Relaxed structures: Fm-3m TiC(100) on P21/c Pt5Se4(001)

10 cells of TiC(100) on 3 of Pt5Se4(001), with [01-3] along [100]; the film is strained by +1.7% and −3.5% in the plane and +0.7% along its normal. The learned potential PET-MAD placed the film on the substrate, for up to three pairs of terminations. DFT then relaxed up to 6 Å on each side of the interface, with the rest of the substrate held and the rest of the film rigid, and the same atoms of each slab alone.

The interface (60 C, 45 Pt, 36 Se and 60 Ti atoms), relaxed in r2SCAN+rVV10:
201
Lattice="0 6.6025 0 -13.9094 0 0 0 0 40.96" pbc="T T F"
Pt -13.147 4.37 6.692
Pt -8.51 4.37 6.692
Pt -3.874 4.37 6.692
Se -11.751 6.333 6.694
Se -7.114 6.333 6.694
Se -2.478 6.333 6.694
Se -9.912 2.389 6.79
Se -5.275 2.389 6.79
Se -0.639 2.389 6.79
Pt -13.136 1.091 8.339
Pt -8.5 1.091 8.339
Pt -3.863 1.091 8.339
Pt -11.545 3.248 8.411
Pt -6.908 3.248 8.411
Pt -2.272 3.248 8.411
Pt -10.104 5.492 8.374
Pt -5.467 5.492 8.374
Pt -0.831 5.492 8.374
Se -11.442 0.222 9.925
Se -6.805 0.222 9.925
Se -2.169 0.222 9.925
Se -13.298 4.181 9.925
Se -8.661 4.181 9.925
Se -4.024 4.181 9.925
Pt -10.025 2.177 10.25
Pt -5.389 2.177 10.25
Pt -0.752 2.177 10.25
Pt -12.347 5.485 11.937
Pt -7.71 5.485 11.937
Pt -3.074 5.485 11.937
Se -13.733 0.87 12.247
Se -9.097 0.87 12.247
Se -4.46 0.87 12.247
Se -10.966 3.504 12.314
Se -6.33 3.504 12.314
Se -1.693 3.504 12.314
Pt -9.273 4.396 13.832
Pt -4.636 4.396 13.832
Pt 0 4.396 13.832
Pt -10.814 6.58 13.809
Pt -6.177 6.58 13.809
Pt -1.541 6.58 13.809
Pt -12.369 2.211 13.854
Pt -7.732 2.211 13.854
Pt -3.096 2.211 13.854
Se -12.216 5.288 15.35
Se -7.58 5.288 15.35
Se -2.943 5.288 15.35
Se -9.449 1.319 15.416
Se -4.813 1.319 15.416
Se -0.176 1.319 15.416
Pt -10.836 3.307 15.726
Pt -6.199 3.307 15.726
Pt -1.563 3.307 15.726
Pt -13.153 0.011 17.409
Pt -8.544 0.022 17.37
Pt -3.849 0.001 17.389
Se -7.162 2.018 17.721
Se -2.487 1.984 17.684
Se -5.235 4.621 17.667
Se -11.763 1.989 17.823
Se -9.9 4.622 17.763
Se -0.582 4.595 17.773
Pt -6.973 5.522 19.146
Pt -5.413 1.114 19.227
Pt -3.811 3.321 19.208
Pt -10.046 1.091 19.329
Pt -0.783 1.088 19.259
Pt -11.6 5.499 19.26
Pt -2.271 5.486 19.288
Pt -13.123 3.332 19.375
Pt -8.531 3.372 19.35
Se -13.301 6.402 20.783
Se -3.99 6.436 20.758
Se -8.485 6.451 20.751
Se -6.746 2.465 20.865
Se -2.234 2.453 20.855
Pt -5.378 4.455 20.881
Se -11.344 2.582 21.23
Pt -0.759 4.339 21.257
Pt -9.964 4.61 21.267
C -11.587 2.432 23.311
C -0.436 3.796 23.366
C -10.174 5.101 23.382
C -6.003 6.425 23.442
Ti -10.855 0.467 23.534
Ti -3.915 0.472 23.504
C -1.802 1.127 23.475
C -8.783 1.153 23.484
Ti -13.676 1.779 23.532
Ti -6.685 1.804 23.518
C -4.597 2.457 23.457
Ti -9.419 3.093 23.539
Ti -2.544 3.124 23.49
C -7.392 3.788 23.491
Ti -5.294 4.44 23.541
Ti -12.276 4.468 23.491
C -3.214 5.101 23.484
Ti -8.059 5.766 23.486
C -12.941 6.427 23.521
Ti -1.144 5.796 23.564
C -10.863 0.483 25.602
C -3.911 0.482 25.631
C -13.641 1.812 25.603
C -6.686 1.799 25.636
C -9.484 3.12 25.617
C -2.514 3.121 25.625
Ti -0.444 3.788 25.645
C -12.253 4.433 25.589
C -5.302 4.442 25.641
Ti -10.158 5.091 25.636
C -8.086 5.762 25.619
C -1.129 5.762 25.638
Ti -8.767 1.128 25.652
Ti -1.841 1.154 25.662
Ti -11.561 2.468 25.67
Ti -4.606 2.457 25.66
Ti -7.376 3.781 25.66
Ti -3.217 5.105 25.66
Ti -12.948 6.425 25.665
Ti -5.993 6.423 25.66
Ti -10.861 0.476 27.805
Ti -3.912 0.481 27.813
C -8.781 1.142 27.8
C -1.819 1.143 27.799
Ti -13.651 1.805 27.809
Ti -6.692 1.8 27.812
C -11.56 2.462 27.776
C -4.604 2.462 27.801
Ti -9.469 3.119 27.807
Ti -2.52 3.124 27.809
C -7.392 3.781 27.799
C -0.43 3.782 27.786
Ti -12.254 4.444 27.806
Ti -5.298 4.442 27.815
C -10.172 5.104 27.784
C -3.215 5.103 27.802
Ti -8.084 5.76 27.804
Ti -1.128 5.766 27.808
C -12.948 6.422 27.794
C -5.997 6.423 27.799
C -10.864 0.48 29.979
C -3.91 0.48 29.979
Ti -8.778 1.142 29.969
Ti -1.823 1.142 29.969
C -13.646 1.801 29.979
C -6.692 1.801 29.979
Ti -11.56 2.462 29.969
Ti -4.605 2.462 29.969
C -9.473 3.121 29.979
C -2.519 3.121 29.979
Ti -7.387 3.783 29.969
Ti -0.432 3.783 29.969
C -12.255 4.442 29.979
C -5.301 4.442 29.979
Ti -10.169 5.103 29.969
Ti -3.214 5.103 29.969
C -8.082 5.762 29.979
C -1.128 5.762 29.979
Ti -12.951 6.424 29.969
Ti -5.996 6.424 29.969
Ti -10.864 0.482 32.122
Ti -3.909 0.482 32.122
C -8.78 1.141 32.141
C -1.825 1.141 32.141
Ti -13.646 1.803 32.122
Ti -6.691 1.803 32.122
C -11.562 2.462 32.141
C -4.607 2.462 32.141
Ti -9.473 3.123 32.122
Ti -2.518 3.123 32.122
C -7.389 3.782 32.141
C -0.434 3.782 32.141
Ti -12.255 4.444 32.122
Ti -5.3 4.444 32.122
C -10.171 5.103 32.141
C -3.216 5.103 32.141
Ti -8.082 5.764 32.122
Ti -1.127 5.764 32.122
C -12.953 6.423 32.141
C -5.998 6.423 32.141
Ti -8.778 1.142 34.222
Ti -1.824 1.142 34.222
Ti -11.56 2.463 34.222
Ti -4.606 2.463 34.222
Ti -7.387 3.783 34.222
Ti -0.433 3.783 34.222
Ti -10.169 5.104 34.222
Ti -3.215 5.104 34.222
Ti -12.951 6.424 34.222
Ti -5.996 6.424 34.222
C -10.865 0.482 34.327
C -3.91 0.482 34.327
C -13.647 1.802 34.327
C -6.692 1.802 34.327
C -9.474 3.123 34.327
C -2.519 3.123 34.327
C -12.255 4.443 34.327
C -5.301 4.443 34.327
C -8.083 5.764 34.327
C -1.128 5.764 34.327

The strained slab of Fm-3m TiC(100) alone (60 C and 60 Ti atoms), relaxed in r2SCAN+rVV10:
120
Lattice="0 6.6025 0 -13.9094 0 0 0 0 24" pbc="T T F"
C -8.783 1.139 6.545
C -1.829 1.139 6.545
C -11.565 2.459 6.545
C -4.611 2.459 6.545
C -7.392 3.78 6.545
C -0.438 3.78 6.545
C -10.174 5.101 6.545
C -3.22 5.101 6.545
C -12.956 6.421 6.545
C -6.002 6.421 6.545
Ti -10.87 0.479 6.653
Ti -3.915 0.479 6.653
Ti -13.652 1.799 6.653
Ti -6.697 1.799 6.653
Ti -9.479 3.12 6.653
Ti -2.524 3.12 6.653
Ti -12.261 4.44 6.653
Ti -5.306 4.44 6.653
Ti -8.088 5.761 6.653
Ti -1.133 5.761 6.653
C -10.87 0.478 8.736
C -3.915 0.478 8.736
C -13.652 1.799 8.736
C -6.697 1.799 8.736
C -9.479 3.119 8.736
C -2.524 3.119 8.736
C -12.261 4.44 8.736
C -5.306 4.44 8.736
C -8.088 5.761 8.736
C -1.133 5.761 8.736
Ti -8.783 1.139 8.771
Ti -1.829 1.139 8.771
Ti -11.565 2.459 8.771
Ti -4.61 2.459 8.771
Ti -7.392 3.78 8.771
Ti -0.438 3.78 8.771
Ti -10.174 5.1 8.771
Ti -3.22 5.1 8.771
Ti -12.956 6.421 8.771
Ti -6.001 6.421 8.771
Ti -10.87 0.478 10.923
Ti -3.915 0.478 10.923
C -8.783 1.138 10.905
C -1.829 1.138 10.905
Ti -13.652 1.799 10.923
Ti -6.697 1.799 10.923
C -11.565 2.459 10.905
C -4.61 2.459 10.905
Ti -9.479 3.119 10.923
Ti -2.524 3.119 10.923
C -7.392 3.779 10.905
C -0.438 3.779 10.905
Ti -12.261 4.44 10.923
Ti -5.306 4.44 10.923
C -10.174 5.1 10.905
C -3.219 5.1 10.905
Ti -8.088 5.76 10.923
Ti -1.133 5.76 10.923
C -12.956 6.42 10.905
C -6.001 6.42 10.905
C -10.869 0.477 13.092
C -3.915 0.477 13.092
Ti -8.783 1.139 13.082
Ti -1.828 1.139 13.082
C -13.651 1.798 13.092
C -6.697 1.798 13.092
Ti -11.565 2.459 13.082
Ti -4.61 2.459 13.082
C -9.478 3.118 13.092
C -2.524 3.118 13.092
Ti -7.392 3.78 13.082
Ti -0.437 3.78 13.082
C -12.26 4.439 13.092
C -5.306 4.439 13.092
Ti -10.174 5.1 13.082
Ti -3.219 5.1 13.082
C -8.087 5.759 13.092
C -1.133 5.759 13.092
Ti -12.956 6.421 13.082
Ti -6.001 6.421 13.082
Ti -10.869 0.479 15.235
Ti -3.914 0.479 15.235
Ti -13.651 1.8 15.235
Ti -6.696 1.8 15.235
Ti -9.478 3.12 15.235
Ti -2.523 3.12 15.235
Ti -12.26 4.441 15.235
Ti -5.305 4.441 15.235
Ti -8.087 5.761 15.235
Ti -1.132 5.761 15.235
C -8.785 1.138 15.255
C -1.83 1.138 15.255
C -11.567 2.458 15.255
C -4.612 2.458 15.255
C -7.394 3.779 15.255
C -0.439 3.779 15.255
C -10.176 5.099 15.255
C -3.221 5.099 15.255
C -12.958 6.42 15.255
C -6.003 6.42 15.255
Ti -8.783 1.139 17.335
Ti -1.829 1.139 17.335
Ti -11.565 2.459 17.335
Ti -4.61 2.459 17.335
Ti -7.392 3.78 17.335
Ti -0.438 3.78 17.335
Ti -10.174 5.1 17.335
Ti -3.219 5.1 17.335
Ti -12.956 6.421 17.335
Ti -6.001 6.421 17.335
C -10.87 0.479 17.439
C -3.915 0.479 17.439
C -13.651 1.799 17.439
C -6.697 1.799 17.439
C -9.479 3.12 17.439
C -2.524 3.12 17.439
C -12.26 4.44 17.439
C -5.306 4.44 17.439
C -8.088 5.761 17.439
C -1.133 5.761 17.439
